Relaxed structures: Cmcm La3TaO7(110) on F-43m GaAs(111)A

2 cells of La3TaO7(110) on 8 of GaAs(111)A, with [001] along [10-1]; the film is strained by +3.1% and +2.7% in the plane and −2.3% along its normal. The learned potential PET-MAD placed the film on the substrate, for up to three pairs of terminations. DFT then relaxed up to 6 Å on each side of the interface, with the rest of the substrate held and the rest of the film rigid, and the same atoms of each slab alone.

The interface (56 As, 56 Ga, 36 La, 84 O and 12 Ta atoms), relaxed in r2SCAN+rVV10:
244
Lattice="7.9899 0 0 0 13.8389 0 0 0 53.76" pbc="T T F"
Ga 0 0.002 6.503
Ga 3.995 6.921 6.503
As 4 2.304 7.369
As 0.005 9.223 7.369
As 0.001 2.205 7.793
As 2.091 5.816 7.79
As 5.91 5.815 7.784
As 3.996 9.124 7.793
As 1.915 12.734 7.784
As 6.086 12.735 7.79
Ga 2.131 3.382 8.446
Ga 6.126 10.302 8.446
Ga 3.998 0.146 8.451
Ga 5.864 3.388 8.451
Ga 0.003 7.066 8.451
Ga 1.869 10.307 8.451
Ga 0.01 0 9.012
Ga 4.005 6.919 9.012
As 1.994 3.462 10.975
As 5.997 3.462 10.979
As 0.002 6.913 10.979
As 2.002 10.381 10.979
As 5.989 10.381 10.975
As 3.997 13.833 10.979
As 0.001 0.001 11.314
As 3.996 6.92 11.314
Ga 1.998 1.153 11.867
Ga 5.992 1.153 11.867
Ga 0 4.613 11.867
Ga 3.995 4.613 11.867
Ga 1.998 8.073 11.867
Ga 5.992 8.073 11.867
Ga 0 11.532 11.867
Ga 3.995 11.532 11.867
As 1.998 1.153 14.314
As 5.992 1.153 14.314
As 0 4.613 14.314
As 3.995 4.613 14.314
As 1.998 8.073 14.314
As 5.992 8.073 14.314
As 0 11.532 14.314
As 3.995 11.532 14.314
Ga 0 2.307 15.129
Ga 3.995 2.307 15.129
Ga 1.998 5.766 15.129
Ga 5.992 5.766 15.129
Ga 0 9.226 15.129
Ga 3.995 9.226 15.129
Ga 1.998 12.686 15.129
Ga 5.992 12.686 15.129
As 0 2.307 17.576
As 3.995 2.307 17.576
As 1.998 5.766 17.576
As 5.992 5.766 17.576
As 0 9.226 17.576
As 3.995 9.226 17.576
As 1.998 12.686 17.576
As 5.992 12.686 17.576
Ga 0 0 18.391
Ga 3.995 0 18.391
Ga 1.998 3.46 18.391
Ga 5.992 3.46 18.391
Ga 0 6.919 18.391
Ga 3.995 6.919 18.391
Ga 1.998 10.379 18.391
Ga 5.992 10.379 18.391
As 0 0 20.837
As 3.995 0 20.837
As 1.998 3.46 20.837
As 5.992 3.46 20.837
As 0 6.919 20.837
As 3.995 6.919 20.837
As 1.998 10.379 20.837
As 5.992 10.379 20.837
Ga 1.998 1.153 21.653
Ga 5.992 1.153 21.653
Ga 0 4.613 21.653
Ga 3.995 4.613 21.653
Ga 1.998 8.073 21.653
Ga 5.992 8.073 21.653
Ga 0 11.532 21.653
Ga 3.995 11.532 21.653
As 2.018 1.175 24.098
As 6.037 1.177 24.117
As 4.029 4.598 24.077
As 7.933 4.564 24.092
As 2.027 8.102 24.092
As 5.991 8.094 24.117
As 0.004 11.521 24.084
As 4.058 11.479 24.114
Ga 1.971 5.736 24.68
Ga 2.042 12.663 24.767
Ga 0.018 9.224 24.939
Ga 6.03 12.715 24.936
Ga 4.026 2.309 24.953
Ga 5.98 5.801 24.959
Ga 0.044 2.29 25.064
Ga 4.012 9.194 25.095
As 2.175 5.822 27.059
As 1.833 12.765 27.172
Ga 7.987 6.81 27.35
Ga 4.051 13.76 27.34
As 5.736 5.985 27.43
As 0.017 9.293 27.438
As 6.29 12.894 27.396
As 0.08 2.189 27.521
As 4.083 2.391 27.455
As 4.039 9.057 27.568
Ga 6.262 3.729 28.067
Ga 2.154 10.451 28.13
Ga 5.849 10.627 28.081
Ga 1.966 3.579 28.156
La 2.345 6.372 29.838
La 6.19 1.184 29.948
O 6.179 3.465 29.937
O 6.069 10.425 29.946
O 2.169 4.095 30
O 2.118 10.821 30.024
La 2.119 13.085 30.016
La 6.21 8.149 30.059
O 0.147 6.851 30.541
O 0.017 13.755 30.626
O 4.294 13.77 30.558
O 4.449 6.75 30.653
O 2.197 0.64 32.228
La 6.208 4.192 32.155
O 2.257 7.532 32.211
O 7.81 9.024 32.224
La 6.225 11.141 32.155
O 4.612 2.118 32.276
O 7.809 2.135 32.323
La 2.217 3.365 32.308
O 4.648 9.006 32.288
La 2.22 10.221 32.339
Ta 4.171 0.241 32.544
Ta 0.266 7.128 32.529
Ta 0.237 0.258 32.579
Ta 4.191 7.133 32.587
O 6.25 6.822 32.715
O 0.524 12.098 32.737
O 3.928 12.089 32.717
O 6.197 13.755 32.719
O 0.497 5.166 32.762
O 3.957 5.154 32.82
O 0.448 7.357 34.44
O 0.405 0.391 34.494
O 4.015 0.402 34.459
O 6.225 3.84 34.474
O 4.045 7.324 34.497
O 6.22 10.764 34.46
O 2.211 3.504 34.632
O 2.23 10.431 34.647
La 6.217 1.474 34.998
La 6.217 8.394 34.998
La 0.228 4.944 35.427
La 4.226 4.937 35.432
La 0.228 11.864 35.427
La 4.226 11.856 35.432
La 2.226 1.491 35.86
La 2.226 8.411 35.86
O 6.224 6.281 36.055
O 6.224 13.2 36.055
O 2.236 6.084 36.339
O 2.236 13.003 36.339
O 4.446 2.43 36.541
O 7.978 2.439 36.543
O 4.446 9.35 36.541
O 7.978 9.358 36.543
O 2.226 3.005 38.131
O 0.018 4.747 38.114
O 4.463 4.74 38.108
O 2.226 9.924 38.131
O 0.018 11.666 38.114
O 4.463 11.66 38.108
La 6.222 6.673 38.339
La 6.222 13.592 38.339
Ta 0.23 2.78 38.478
Ta 4.225 2.778 38.478
Ta 0.23 9.699 38.478
Ta 4.225 9.698 38.478
La 2.23 5.807 38.618
La 2.23 12.727 38.618
O 0.445 0.813 38.837
O 3.986 0.818 38.842
O 6.22 2.538 38.821
O 0.445 7.732 38.837
O 3.986 7.738 38.842
O 6.22 9.457 38.821
O 0.463 3.119 40.413
O 3.998 3.138 40.411
O 0.463 10.038 40.413
O 3.998 10.057 40.411
O 6.218 6.395 40.619
O 6.218 13.314 40.619
O 2.226 6.199 40.902
O 2.226 13.118 40.902
La 6.217 4.071 41.1
La 6.217 10.99 41.1
La 0.228 0.621 41.529
La 4.226 0.614 41.534
La 0.228 7.54 41.529
La 4.226 7.533 41.534
La 2.226 4.088 41.962
La 2.226 11.007 41.962
O 6.224 1.958 42.157
O 6.224 8.877 42.157
O 2.284 1.694 42.486
O 0.087 5.298 42.548
O 2.284 8.614 42.486
O 0.087 12.217 42.548
O 4.418 5.068 42.579
O 4.418 11.987 42.579
O 4.579 0.331 44.345
O 2.278 5.637 44.304
O 4.579 7.251 44.345
O 2.278 12.556 44.304
O 0.583 3.312 44.369
O 0.583 10.231 44.369
La 6.27 2.35 44.457
Ta 0.326 5.199 44.54
Ta 4.27 5.327 44.498
La 6.27 9.269 44.457
Ta 0.326 12.118 44.54
Ta 4.27 12.246 44.498
O 7.808 0.365 44.603
O 7.808 7.284 44.603
O 6.267 4.915 44.668
O 6.267 11.834 44.668
La 2.139 1.375 44.831
O 3.958 3.364 44.831
La 2.139 8.294 44.831
O 3.958 10.284 44.831
O 0.288 5.375 46.43
O 0.288 12.294 46.43
O 4.385 5.487 46.514
O 4.385 12.406 46.514
La 6.405 6.631 46.63
La 6.405 13.551 46.63
O 5.859 1.92 46.774
O 5.859 8.839 46.774
O 2.446 1.965 46.959
O 2.446 8.885 46.959
La 4.037 3.231 47.267
La 4.037 10.15 47.267

The strained slab of Cmcm La3TaO7(110) alone (36 La, 84 O and 12 Ta atoms), relaxed in r2SCAN+rVV10:
132
Lattice="7.9899 0 0 0 13.8389 0 0 0 30.72" pbc="T T F"
La 2.26 6.137 6.634
La 2.26 13.056 6.635
O 6.256 3.425 6.826
O 6.255 10.344 6.826
La 6.256 1.358 7.073
O 2.255 4.143 7.066
La 6.256 8.277 7.073
O 2.255 11.061 7.065
O 0.174 6.835 7.324
O 4.347 6.838 7.322
O 0.174 13.755 7.324
O 4.347 13.759 7.321
La 6.258 4.222 8.95
La 6.258 11.141 8.949
O 2.261 0.536 8.973
O 2.261 7.455 8.972
O 4.681 2.061 9.057
O 7.83 2.06 9.058
O 4.68 8.98 9.057
O 7.83 8.979 9.057
La 2.266 3.28 9.155
La 2.265 10.199 9.155
Ta 0.322 0.167 9.334
Ta 4.204 0.165 9.333
Ta 0.322 7.086 9.334
Ta 4.204 7.084 9.333
O 6.255 6.797 9.43
O 6.255 13.717 9.429
O 0.513 5.143 9.6
O 4.008 5.141 9.594
O 0.514 12.063 9.6
O 4.008 12.06 9.593
O 0.47 0.417 11.238
O 4.051 0.415 11.236
O 0.47 7.336 11.238
O 4.051 7.334 11.236
O 6.256 3.818 11.289
O 6.256 10.738 11.289
O 2.261 3.521 11.475
O 2.261 10.441 11.475
La 6.252 1.466 11.797
La 6.252 8.385 11.797
La 0.264 4.935 12.226
La 4.261 4.928 12.231
La 4.261 11.848 12.231
La 0.264 11.855 12.226
La 2.261 1.483 12.659
La 2.261 8.402 12.659
O 6.26 6.272 12.854
O 6.26 13.192 12.854
O 2.271 6.075 13.139
O 2.271 12.995 13.139
O 0.024 2.43 13.342
O 4.481 2.422 13.341
O 0.024 9.35 13.342
O 4.481 9.341 13.341
O 2.261 2.996 14.93
O 0.053 4.738 14.913
O 4.498 4.732 14.908
O 2.261 9.916 14.93
O 0.053 11.657 14.913
O 4.498 11.651 14.908
La 6.258 6.664 15.139
La 6.258 13.584 15.139
Ta 0.265 2.771 15.277
Ta 4.26 2.77 15.278
Ta 0.265 9.691 15.277
Ta 4.26 9.689 15.278
La 2.265 5.798 15.418
La 2.265 12.718 15.418
O 0.48 0.804 15.636
O 4.021 0.809 15.641
O 6.255 2.529 15.62
O 0.48 7.723 15.636
O 4.021 7.729 15.641
O 6.255 9.449 15.62
O 0.499 3.11 17.213
O 4.033 3.129 17.211
O 0.499 10.03 17.213
O 4.033 10.048 17.211
O 6.254 6.386 17.419
O 6.254 13.306 17.419
O 2.261 6.19 17.701
O 2.261 13.109 17.701
La 6.252 4.062 17.899
La 6.252 10.981 17.899
La 0.264 0.612 18.328
La 4.261 0.605 18.333
La 0.264 7.532 18.328
La 4.261 7.525 18.333
La 2.261 4.079 18.761
La 2.261 10.998 18.761
O 6.26 1.949 18.956
O 6.26 8.869 18.956
O 2.319 1.685 19.286
O 0.122 5.289 19.348
O 2.319 8.605 19.286
O 0.122 12.208 19.348
O 4.453 5.059 19.379
O 4.453 11.978 19.379
O 4.614 0.323 21.145
O 2.313 5.628 21.104
O 4.614 7.242 21.145
O 2.313 12.547 21.104
O 0.618 3.303 21.168
O 0.618 10.223 21.168
La 6.305 2.341 21.256
Ta 0.361 5.19 21.339
Ta 4.305 5.318 21.298
La 6.305 9.26 21.256
Ta 0.361 12.11 21.339
Ta 4.305 12.238 21.298
O 7.843 0.356 21.402
O 7.843 7.275 21.402
O 6.302 4.906 21.468
O 6.302 11.825 21.468
La 2.174 1.366 21.63
O 3.993 3.355 21.63
La 2.174 8.286 21.63
O 3.993 10.275 21.63
O 0.323 5.366 23.23
O 0.323 12.286 23.23
O 4.42 5.478 23.314
O 4.42 12.398 23.314
La 6.441 6.623 23.43
La 6.441 13.542 23.43
O 5.894 1.911 23.574
O 5.894 8.83 23.574
O 2.481 1.957 23.759
O 2.481 8.876 23.759
La 4.072 3.222 24.067
La 4.072 10.141 24.067

The interface (56 As, 56 Ga, 36 La, 84 O and 12 Ta atoms), relaxed in r2SCAN+rVV10:
244
Lattice="7.9899 0 0 0 13.8389 0 0 0 56" pbc="T T F"
As 4.051 2.331 6.811
As 7.944 2.33 6.813
As 5.997 5.704 6.808
As 3.949 9.249 6.813
As 0.056 9.25 6.811
As 2.002 12.624 6.808
Ga 0.418 0.232 7.909
Ga 3.59 0.231 7.906
Ga 2.004 2.982 7.906
Ga 5.997 3.459 7.888
Ga 4.413 7.151 7.909
Ga 7.585 7.151 7.906
Ga 5.999 9.901 7.906
Ga 2.002 10.379 7.888
As 2 3.481 10.316
As 5.994 3.458 10.341
As 0.018 6.909 10.319
As 3.98 6.908 10.319
As 1.999 10.378 10.341
As 5.995 10.4 10.316
As 4.013 13.829 10.319
As 7.974 13.827 10.319
Ga 1.998 1.155 11.143
Ga 5.993 1.17 11.14
Ga 4.011 4.605 11.14
Ga 7.975 4.605 11.14
Ga 1.998 8.089 11.14
Ga 5.993 8.075 11.143
Ga 0.016 11.524 11.14
Ga 3.98 11.525 11.14
As 1.998 1.153 13.597
As 5.992 1.153 13.597
As 0 4.613 13.597
As 3.995 4.613 13.597
As 1.998 8.073 13.597
As 5.992 8.073 13.597
As 0 11.532 13.597
As 3.995 11.532 13.597
Ga 0 2.307 14.413
Ga 3.995 2.307 14.413
Ga 1.998 5.766 14.413
Ga 5.992 5.766 14.413
Ga 0 9.226 14.413
Ga 3.995 9.226 14.413
Ga 1.998 12.686 14.413
Ga 5.992 12.686 14.413
As 0 2.307 16.859
As 3.995 2.307 16.859
As 1.998 5.766 16.859
As 5.992 5.766 16.859
As 0 9.226 16.859
As 3.995 9.226 16.859
As 1.998 12.686 16.859
As 5.992 12.686 16.859
Ga 0 0 17.675
Ga 3.995 0 17.675
Ga 1.998 3.46 17.675
Ga 5.992 3.46 17.675
Ga 0 6.919 17.675
Ga 3.995 6.919 17.675
Ga 1.998 10.379 17.675
Ga 5.992 10.379 17.675
As 0 0 20.121
As 3.995 0 20.121
As 1.998 3.46 20.121
As 5.992 3.46 20.121
As 0 6.919 20.121
As 3.995 6.919 20.121
As 1.998 10.379 20.121
As 5.992 10.379 20.121
Ga 1.998 1.153 20.937
Ga 5.992 1.153 20.937
Ga 0 4.613 20.937
Ga 3.995 4.613 20.937
Ga 1.998 8.073 20.937
Ga 5.992 8.073 20.937
Ga 0 11.532 20.937
Ga 3.995 11.532 20.937
As 1.998 1.153 23.383
As 5.992 1.153 23.383
As 0 4.613 23.383
As 3.995 4.613 23.383
As 1.998 8.073 23.383
As 5.992 8.073 23.383
As 0 11.532 23.383
As 3.995 11.532 23.383
Ga 5.991 5.761 23.977
Ga 5.991 12.68 23.986
Ga 0.001 2.3 24.227
Ga 3.994 2.295 24.249
Ga 0.001 9.219 24.226
Ga 3.994 9.214 24.246
Ga 2.001 5.801 24.354
Ga 2.001 12.721 24.356
As 6.025 5.776 26.322
As 6.027 12.692 26.336
As 0.063 2.276 26.707
As 0.066 9.19 26.71
As 4.006 2.223 26.754
As 4 9.139 26.752
As 2.02 5.911 26.924
As 2.028 12.838 26.926
Ga 6.013 3.502 27.001
Ga 6.013 10.408 26.975
Ga 2.058 3.543 27.506
Ga 2.058 10.47 27.508
Ga 7.707 -0.001 27.674
Ga 4.333 6.794 27.72
Ga 7.698 6.909 27.674
Ga 4.343 13.725 27.736
O 1.92 3.431 29.308
O 1.92 10.353 29.309
As 6.046 6.692 29.551
As 6.069 13.688 29.561
La 0.37 4.743 30.521
La 0.367 11.667 30.52
La 2.429 1.716 30.806
La 2.426 8.633 30.804
O 1.836 6.394 31.074
O 1.834 13.314 31.073
O 0.309 2.581 31.427
O 0.307 9.502 31.426
O 4.474 2.267 31.607
O 4.47 9.178 31.61
O 0.003 4.835 32.892
O 0.003 11.757 32.889
O 2.333 3.242 33.034
O 2.333 10.161 33.035
La 6.16 6.883 33.114
La 6.164 13.802 33.115
O 4.632 4.846 33.264
O 4.63 11.764 33.258
Ta 0.25 2.848 33.376
Ta 4.26 2.952 33.371
La 2.328 5.966 33.383
Ta 0.249 9.768 33.375
Ta 4.259 9.872 33.371
La 2.328 12.886 33.383
O 0.513 0.929 33.684
O 6.324 2.611 33.678
O 0.513 7.85 33.682
O 6.323 9.534 33.678
O 4.042 0.843 33.789
O 4.041 7.761 33.794
O 0.536 3.241 35.261
O 6.322 6.514 35.313
O 4.097 9.984 35.349
O 0.536 10.163 35.259
O 6.321 13.433 35.313
O 4.098 3.062 35.35
O 2.233 6.236 35.652
O 2.235 13.156 35.652
La 6.271 4.15 35.908
La 6.271 11.07 35.908
La 0.282 0.701 36.337
La 4.279 0.694 36.343
La 0.282 7.62 36.337
La 4.279 7.613 36.343
La 2.28 4.167 36.77
La 2.28 11.087 36.77
O 6.278 2.038 36.966
O 6.278 8.957 36.966
O 2.289 1.84 37.25
O 2.289 8.76 37.25
O 0.042 5.115 37.454
O 4.5 5.106 37.452
O 0.042 12.035 37.454
O 4.5 12.026 37.452
O 0.071 0.503 39.025
O 4.516 0.497 39.019
O 2.28 5.681 39.041
O 0.071 7.423 39.025
O 4.516 7.416 39.019
O 2.28 12.601 39.041
La 6.276 2.429 39.25
La 6.276 9.349 39.25
Ta 0.283 5.456 39.389
Ta 4.278 5.454 39.389
Ta 0.283 12.376 39.389
Ta 4.278 12.374 39.389
La 2.284 1.564 39.529
La 2.284 8.483 39.529
O 0.498 3.489 39.748
O 6.273 5.214 39.731
O 0.498 10.408 39.748
O 6.273 12.133 39.731
O 4.039 3.494 39.752
O 4.039 10.414 39.752
O 0.517 5.795 41.324
O 4.051 5.814 41.322
O 0.517 12.714 41.324
O 4.051 12.733 41.322
O 6.272 2.151 41.53
O 6.272 9.071 41.53
O 2.279 1.955 41.813
O 2.279 8.875 41.813
La 6.271 6.747 42.011
La 6.271 13.666 42.011
La 0.282 3.297 42.44
La 4.279 3.29 42.445
La 0.282 10.217 42.44
La 4.279 10.209 42.445
La 2.28 6.764 42.872
La 2.28 13.683 42.872
O 6.278 4.634 43.068
O 6.278 11.553 43.068
O 4.526 0.768 43.481
O 0.089 0.878 43.462
O 2.322 4.403 43.464
O 4.526 7.687 43.481
O 0.089 7.798 43.462
O 2.322 11.322 43.464
O 4.491 3.069 45.01
O 0.097 3.162 44.953
O 4.491 9.989 45.01
O 0.097 10.082 44.953
O 2.325 1.374 45.062
O 2.325 8.294 45.062
Ta 0.301 1.04 45.435
Ta 4.271 1.115 45.388
La 6.333 4.854 45.399
Ta 0.301 7.96 45.435
Ta 4.271 8.034 45.388
La 6.333 11.773 45.399
La 2.231 4.005 45.608
O 0.643 6.069 45.622
La 2.231 10.924 45.608
O 0.643 12.989 45.622
O 6.324 0.8 45.775
O 4.006 6.08 45.809
O 6.324 7.72 45.775
O 4.006 13 45.809
O 0.506 1.768 47.185
O 0.506 8.688 47.185
O 4.185 1.456 47.305
O 4.185 8.376 47.305
O 5.7 4.425 47.656
O 5.7 11.344 47.656
La 6.364 2.152 48.019
La 6.364 9.072 48.019
La 4.401 6.177 48.298
La 4.401 13.097 48.298
O 5.838 0.4 49.26
O 5.838 7.32 49.26

The strained slab of Cmcm La3TaO7(110) alone (36 La, 84 O and 12 Ta atoms), relaxed in r2SCAN+rVV10:
132
Lattice="7.9899 0 0 0 13.8389 0 0 0 33.6" pbc="T T F"
O 1.862 3.591 6.895
O 1.862 10.511 6.895
La 0.404 4.723 7.871
La 0.404 11.643 7.871
La 2.382 1.827 8.16
La 2.383 8.747 8.159
O 1.733 6.481 8.483
O 1.733 13.401 8.483
O 0.221 2.552 8.859
O 0.221 9.472 8.859
O 4.516 2.162 9.017
O 4.516 9.081 9.017
O 0.043 4.835 10.343
O 0.043 11.754 10.343
O 2.349 3.201 10.402
O 2.349 10.12 10.402
O 4.652 4.83 10.558
La 6.216 6.89 10.587
O 4.652 11.75 10.557
La 6.216 13.81 10.587
Ta 0.275 2.867 10.793
Ta 4.291 2.938 10.754
La 2.338 6.012 10.757
Ta 0.275 9.786 10.793
Ta 4.291 9.857 10.754
La 2.338 12.931 10.757
O 0.509 0.927 11.141
O 6.339 2.627 11.11
O 0.509 7.847 11.141
O 6.339 9.546 11.11
O 4.101 0.834 11.253
O 4.101 7.753 11.254
O 4.106 3.101 12.723
O 0.553 3.224 12.691
O 6.332 6.502 12.735
O 4.106 10.021 12.723
O 0.553 10.144 12.691
O 6.332 13.422 12.735
O 2.255 6.224 13.039
O 2.255 13.143 13.039
La 6.292 4.144 13.32
La 6.292 11.063 13.32
La 0.303 0.694 13.749
La 0.303 7.614 13.749
La 4.3 0.687 13.754
La 4.3 7.606 13.754
La 2.301 4.161 14.182
La 2.301 11.08 14.182
O 6.299 2.031 14.377
O 6.299 8.951 14.377
O 2.311 1.834 14.661
O 2.311 8.753 14.661
O 0.063 5.109 14.865
O 4.521 5.1 14.864
O 0.063 12.028 14.865
O 4.521 12.019 14.864
O 0.092 0.497 16.436
O 4.537 0.49 16.431
O 0.092 7.416 16.436
O 4.537 7.41 16.431
O 2.301 5.675 16.453
O 2.301 12.594 16.453
La 6.297 2.423 16.661
La 6.297 9.342 16.661
Ta 0.304 5.449 16.8
Ta 4.299 5.448 16.801
Ta 0.304 12.369 16.8
Ta 4.299 12.367 16.801
La 2.305 1.557 16.94
La 2.305 8.477 16.94
O 6.294 5.207 17.143
O 6.294 12.127 17.143
O 0.519 3.482 17.159
O 4.06 3.488 17.164
O 0.519 10.402 17.159
O 4.06 10.407 17.164
O 0.538 5.788 18.736
O 4.072 5.807 18.733
O 0.538 12.708 18.736
O 4.072 12.727 18.733
O 6.293 2.145 18.941
O 6.293 9.064 18.941
O 2.3 1.949 19.224
O 2.3 8.868 19.224
La 6.292 6.74 19.422
La 6.292 13.66 19.422
La 0.303 3.291 19.851
La 4.3 3.283 19.856
La 0.303 10.21 19.851
La 4.3 10.203 19.856
La 2.301 6.757 20.284
La 2.301 13.677 20.284
O 6.299 4.628 20.479
O 6.299 11.547 20.479
O 4.547 0.761 20.892
O 0.11 0.872 20.874
O 2.343 4.396 20.876
O 4.547 7.681 20.892
O 0.11 7.791 20.874
O 2.343 11.316 20.876
O 4.512 3.062 22.421
O 0.118 3.155 22.364
O 4.512 9.982 22.421
O 0.118 10.075 22.364
O 2.346 1.368 22.474
O 2.346 8.287 22.474
Ta 0.322 1.034 22.846
Ta 4.292 1.108 22.799
La 6.354 4.847 22.81
Ta 0.322 7.953 22.846
Ta 4.292 8.028 22.799
La 6.354 11.766 22.81
La 2.252 3.998 23.019
O 0.664 6.063 23.033
La 2.252 10.918 23.019
O 0.664 12.982 23.033
O 6.345 0.794 23.186
O 4.027 6.074 23.221
O 6.345 7.713 23.186
O 4.027 12.993 23.221
O 0.527 1.762 24.597
O 0.527 8.681 24.597
O 4.206 1.45 24.716
O 4.206 8.369 24.716
O 5.721 4.418 25.067
O 5.721 11.338 25.067
La 6.385 2.145 25.43
La 6.385 9.065 25.43
La 4.422 6.17 25.71
La 4.422 13.09 25.71
O 5.859 0.394 26.671
O 5.859 7.313 26.671

The interface (56 As, 56 Ga, 36 La, 84 O and 12 Ta atoms), relaxed in r2SCAN+rVV10:
244
Lattice="7.9899 0 0 0 13.8389 0 0 0 57.6" pbc="T T F"
As 4.051 2.331 7.291
As 7.944 2.33 7.293
As 5.997 5.704 7.288
As 3.949 9.249 7.293
As 0.056 9.25 7.291
As 2.002 12.624 7.288
Ga 0.418 0.232 8.39
Ga 3.59 0.231 8.387
Ga 2.004 2.982 8.387
Ga 5.997 3.459 8.368
Ga 4.413 7.151 8.39
Ga 7.585 7.151 8.387
Ga 5.999 9.901 8.387
Ga 2.002 10.379 8.368
As 2 3.481 10.796
As 5.994 3.458 10.822
As 0.018 6.909 10.8
As 3.98 6.908 10.799
As 1.999 10.378 10.822
As 5.995 10.4 10.796
As 4.013 13.829 10.8
As 7.974 13.827 10.799
Ga 1.998 1.155 11.624
Ga 5.993 1.17 11.62
Ga 4.011 4.605 11.621
Ga 7.975 4.605 11.62
Ga 1.998 8.089 11.62
Ga 5.993 8.075 11.624
Ga 0.016 11.524 11.621
Ga 3.98 11.525 11.62
As 1.998 1.153 14.078
As 5.992 1.153 14.078
As 0 4.613 14.078
As 3.995 4.613 14.078
As 1.998 8.073 14.078
As 5.992 8.073 14.078
As 0 11.532 14.078
As 3.995 11.532 14.078
Ga 0 2.307 14.893
Ga 3.995 2.307 14.893
Ga 1.998 5.766 14.893
Ga 5.992 5.766 14.893
Ga 0 9.226 14.893
Ga 3.995 9.226 14.893
Ga 1.998 12.686 14.893
Ga 5.992 12.686 14.893
As 0 2.307 17.34
As 3.995 2.307 17.34
As 1.998 5.766 17.34
As 5.992 5.766 17.34
As 0 9.226 17.34
As 3.995 9.226 17.34
As 1.998 12.686 17.34
As 5.992 12.686 17.34
Ga 0 0 18.155
Ga 3.995 0 18.155
Ga 1.998 3.46 18.155
Ga 5.992 3.46 18.155
Ga 0 6.919 18.155
Ga 3.995 6.919 18.155
Ga 1.998 10.379 18.155
Ga 5.992 10.379 18.155
As 0 0 20.602
As 3.995 0 20.602
As 1.998 3.46 20.602
As 5.992 3.46 20.602
As 0 6.919 20.602
As 3.995 6.919 20.602
As 1.998 10.379 20.602
As 5.992 10.379 20.602
Ga 1.998 1.153 21.417
Ga 5.992 1.153 21.417
Ga 0 4.613 21.417
Ga 3.995 4.613 21.417
Ga 1.998 8.073 21.417
Ga 5.992 8.073 21.417
Ga 0 11.532 21.417
Ga 3.995 11.532 21.417
As 1.998 1.153 23.863
As 5.992 1.153 23.863
As 0 4.613 23.863
As 3.995 4.613 23.863
As 1.998 8.073 23.863
As 5.992 8.073 23.863
As 0 11.532 23.863
As 3.995 11.532 23.863
Ga 5.993 5.759 24.525
Ga 5.993 12.678 24.524
Ga 0.004 2.3 24.694
Ga 3.996 2.3 24.671
Ga 0.004 9.219 24.694
Ga 3.996 9.219 24.671
Ga 1.992 5.796 24.845
Ga 1.992 12.716 24.846
As 5.974 5.762 26.898
As 5.973 12.683 26.897
As 3.991 2.212 27.123
As 3.992 9.132 27.123
As 0.059 2.27 27.162
As 0.058 9.19 27.163
Ga 6.003 3.457 27.417
As 1.953 5.912 27.441
Ga 6.003 10.378 27.417
As 1.953 12.832 27.441
Ga 2.066 3.484 27.944
Ga 2.066 10.404 27.944
Ga 7.578 0.086 28.24
Ga 4.263 6.868 28.228
Ga 7.579 7.005 28.239
Ga 4.263 13.787 28.228
O 2.208 3.273 29.733
O 2.209 10.192 29.733
As 5.91 0.075 30.116
As 5.911 6.997 30.115
La 1.655 5.304 30.83
La 1.655 12.223 30.83
La 3.612 2.205 31.258
La 3.613 9.125 31.259
O 2.265 0.467 31.535
O 2.267 7.387 31.535
O 3.35 4.367 32.146
O 3.35 11.287 32.147
O 0.269 4.899 32.453
O 0.268 11.816 32.452
O 3.664 2.129 33.633
O 3.664 9.049 33.634
O 5.829 3.779 33.797
O 5.829 10.698 33.797
La 1.727 0.203 33.9
La 1.727 7.122 33.9
O 0.096 2.192 33.962
O 0.096 9.111 33.963
La 5.892 0.894 34.107
Ta 7.696 4.092 34.133
Ta 3.792 4.162 34.109
La 5.892 7.814 34.107
Ta 7.696 11.011 34.133
Ta 3.792 11.082 34.11
O 4.065 6.086 34.368
O 4.065 13.006 34.368
O 1.883 4.327 34.525
O 1.883 11.246 34.525
O 7.564 6.175 34.626
O 7.565 13.094 34.626
O 4.06 3.83 36.012
O 4.06 10.751 36.013
O 1.887 0.555 36.14
O 7.603 3.956 36.085
O 1.887 7.474 36.14
O 7.603 10.876 36.086
O 5.772 0.845 36.304
O 5.772 7.765 36.304
La 1.815 2.912 36.658
La 1.815 9.832 36.658
La 3.816 6.362 37.087
La 7.813 6.369 37.092
La 3.816 13.281 37.087
La 7.813 13.288 37.092
La 5.814 2.895 37.52
La 5.814 9.815 37.52
O 1.822 5.025 37.715
O 1.822 11.944 37.715
O 5.823 5.222 37.999
O 5.823 12.142 37.999
O 3.576 1.948 38.203
O 0.043 1.956 38.202
O 0.043 8.876 38.202
O 3.576 8.867 38.203
O 5.813 1.382 39.791
O 0.06 6.566 39.769
O 3.605 6.559 39.774
O 5.813 8.301 39.791
O 0.06 13.485 39.769
O 3.605 13.479 39.774
La 1.82 4.633 39.999
La 1.82 11.553 39.999
Ta 3.817 1.607 40.138
Ta 7.812 1.608 40.139
Ta 3.817 8.526 40.138
Ta 7.812 8.528 40.139
La 5.817 5.499 40.278
La 5.817 12.418 40.278
O 1.817 1.849 40.481
O 4.032 3.574 40.497
O 7.573 3.568 40.502
O 1.817 8.768 40.481
O 4.032 10.493 40.497
O 7.573 10.488 40.502
O 7.585 1.249 42.071
O 4.051 1.268 42.073
O 4.051 8.187 42.073
O 7.585 8.168 42.071
O 1.816 4.911 42.279
O 1.816 11.831 42.279
O 5.813 5.107 42.562
O 5.813 12.027 42.562
La 1.815 0.316 42.76
La 1.815 7.235 42.76
La 3.816 3.766 43.189
La 7.813 3.773 43.194
La 3.816 10.685 43.189
La 7.813 10.692 43.194
La 5.814 0.299 43.622
La 5.814 7.218 43.622
O 1.822 2.429 43.817
O 1.822 9.348 43.817
O 5.882 2.664 44.154
O 3.619 6.181 44.2
O 0.068 6.308 44.238
O 5.882 9.583 44.154
O 3.619 13.1 44.2
O 0.068 13.227 44.238
O 3.55 3.953 45.695
O 3.55 10.873 45.695
O 0.118 4.042 45.846
O 5.88 5.79 45.758
O 0.118 10.961 45.846
O 5.88 12.71 45.758
La 1.875 2.267 46.038
La 1.875 9.187 46.038
Ta 3.715 6.049 46.163
Ta 7.795 5.986 46.153
Ta 7.795 12.905 46.153
Ta 3.715 12.968 46.163
O 4.101 1.031 46.314
O 4.101 7.951 46.314
La 5.744 2.999 46.404
O 1.842 6.435 46.44
La 5.744 9.919 46.404
O 1.842 13.354 46.44
O 7.635 1.089 46.565
O 7.635 8.008 46.565
O 4.228 5.329 47.891
O 4.228 12.249 47.891
O 7.439 5.745 48.08
O 7.439 12.664 48.08
O 6.377 2.845 48.754
O 6.377 9.765 48.754
La 7.607 1.01 49.07
La 7.607 7.93 49.07
La 5.734 4.981 49.47
La 5.734 11.9 49.47
O 6.4 6.851 50.406
O 6.4 13.77 50.406
